Relaxed crystal structures

NaYO2 (C2/m), relaxed in r2SCAN:
{"group": "C2/m", "cell": {"a": 6.067, "b": 9.854, "c": 5.945, "beta": 113.68}, "sites": [["Y", "2a", 0, 0, 0], ["Y", "4h", 0, 0.1736, 0.5], ["Na", "2d", 0, 0.5, 0.5], ["Na", "4g", 0, 0.3418, 0], ["O", "4i", 0.2039, 0, 0.7543], ["O", "8j", 0.2734, 0.3327, 0.7296]]}

NaLuO2 (C2/m), relaxed in PBEsol:
{"group": "C2/m", "cell": {"a": 5.942, "b": 9.633, "c": 5.784, "beta": 113.16}, "sites": [["Lu", "2a", 0, 0, 0], ["Lu", "4h", 0, 0.1735, 0.5], ["Na", "2d", 0, 0.5, 0.5], ["Na", "4g", 0, 0.3424, 0], ["O", "4i", 0.2008, 0, 0.7517], ["O", "8j", 0.2733, 0.3324, 0.7302]]}

NaLuO2 (P-3m1), relaxed in PBEsol:
{"group": "P-3m1", "cell": {"a": 3.265, "c": 5.823}, "sites": [["Lu", "1a", 0, 0, 0], ["Na", "1b", 0, 0, 0.5], ["O", "2d", "1/3", "2/3", 0.2044]]}

NaLuO2 (P63mc), relaxed in r2SCAN:
{"group": "P6_3mc", "cell": {"a": 3.296, "c": 11.317}, "sites": [["Lu", "2b", "1/3", "2/3", 0], ["Na", "2b", "1/3", "2/3", 0.2587], ["O", "2a", 0, 0, 0.3952], ["O", "2b", "1/3", "2/3", 0.6028]]}

NaGaO2 (R-3m), relaxed in PBEsol:
{"group": "R-3m", "cell": {"a": 2.985, "c": 16.008}, "sites": [["Na", "3a", 0, 0, 0], ["Ga", "3b", 0, 0, 0.5], ["O", "6c", 0, 0, 0.2328]]}

NaLuO2 (R-3m), relaxed in r2SCAN:
{"group": "R-3m", "cell": {"a": 3.302, "c": 50.38}, "sites": [["Na", "3a", 0, 0, 0], ["Na", "6c", 0, 0, 0.2212], ["Lu", "3b", 0, 0, 0.5], ["Lu", "6c", 0, 0, 0.0576], ["O", "6c", 0, 0, 0.2992], ["O", "6c", 0, 0, 0.414], ["O", "6c", 0, 0, 0.1436]]}

NaLuO2 (C2), relaxed in r2SCAN:
{"group": "C2", "cell": {"a": 5.664, "b": 10.007, "c": 5.633, "beta": 108.45}, "sites": [["Lu", "2a", 0, 0.008, 0], ["Na", "2a", 0, 0.3296, 0], ["Na", "2a", 0, 0.6686, 0], ["Lu", "2b", 0, 0.4997, 0.5], ["Lu", "2b", 0, 0.8292, 0.5], ["Na", "2b", 0, 0.1704, 0.5], ["O", "4c", 0.2363, 0.9871, 0.7393], ["O", "4c", 0.2657, 0.3562, 0.741], ["O", "4c", 0.2341, 0.6578, 0.7378]]}
